Relaxed structures from a DFT study of gaseous Ta(NtBu)Br2; name: dibromo(tert-butylimido)tantalum

They can include metastable forms and fragments. An ion may have rearranged or come apart. Learned potentials proposed many of the starting structures.

The neutral form of Ta(NtBu)Br2 (2 Br, 4 C, 9 H, 1 N and 1 Ta atoms, doublet), relaxed in ωB97X-D3(BJ):
17
pbc="F F F"
Ta 0.704 -2.664 0.648
C 0.999 1.262 0.465
C -0.093 0.334 -0.083
C -1.446 0.653 0.567
C -0.184 0.454 -1.61
N 0.267 -1.027 0.248
H 0.763 2.313 0.232
H 1.081 1.157 1.557
H 1.974 1.016 0.017
H -2.223 -0.03 0.192
H -1.75 1.687 0.34
H -1.383 0.537 1.66
H 0.78 0.196 -2.074
H -0.951 -0.231 -2.004
H -0.451 1.482 -1.902
Br -0.205 -3.413 2.799
Br 2.117 -3.725 -1.052

The cation of Ta(NtBu)Br2 (2 Br, 4 C, 9 H, 1 N and 1 Ta atoms, charge +1, singlet), relaxed in ωB97X-D3(BJ):
17
pbc="F F F"
Ta -0.679 -2.767 0.106
C 1.197 0.5 0.876
C -0.097 0.344 0.07
C -1.243 1.16 0.681
C 0.111 0.686 -1.408
N -0.487 -1.064 0.142
H 1.521 1.551 0.848
H 1.045 0.213 1.927
H 2.002 -0.119 0.451
H -2.177 1.015 0.118
H -0.985 2.228 0.645
H -1.409 0.884 1.734
H 0.908 0.066 -1.847
H -0.815 0.534 -1.984
H 0.406 1.741 -1.502
Br 1.172 -3.617 1.329
Br -0.47 -3.356 -2.187

The anion of Ta(NtBu)Br2 (2 Br, 4 C, 9 H, 1 N and 1 Ta atoms, charge -1, singlet), relaxed in ωB97X-D3(BJ):
17
pbc="F F F"
Ta 0.714 -2.682 0.647
C 0.959 1.29 0.51
C -0.087 0.327 -0.077
C -1.471 0.64 0.516
C -0.13 0.478 -1.607
N 0.273 -1.019 0.252
H 0.715 2.343 0.276
H 1.006 1.169 1.604
H 1.954 1.055 0.103
H -2.218 -0.061 0.111
H -1.786 1.674 0.284
H -1.448 0.512 1.61
H 0.855 0.234 -2.035
H -0.865 -0.224 -2.031
H -0.404 1.507 -1.904
Br 0.125 -3.346 2.992
Br 1.81 -3.897 -1.253
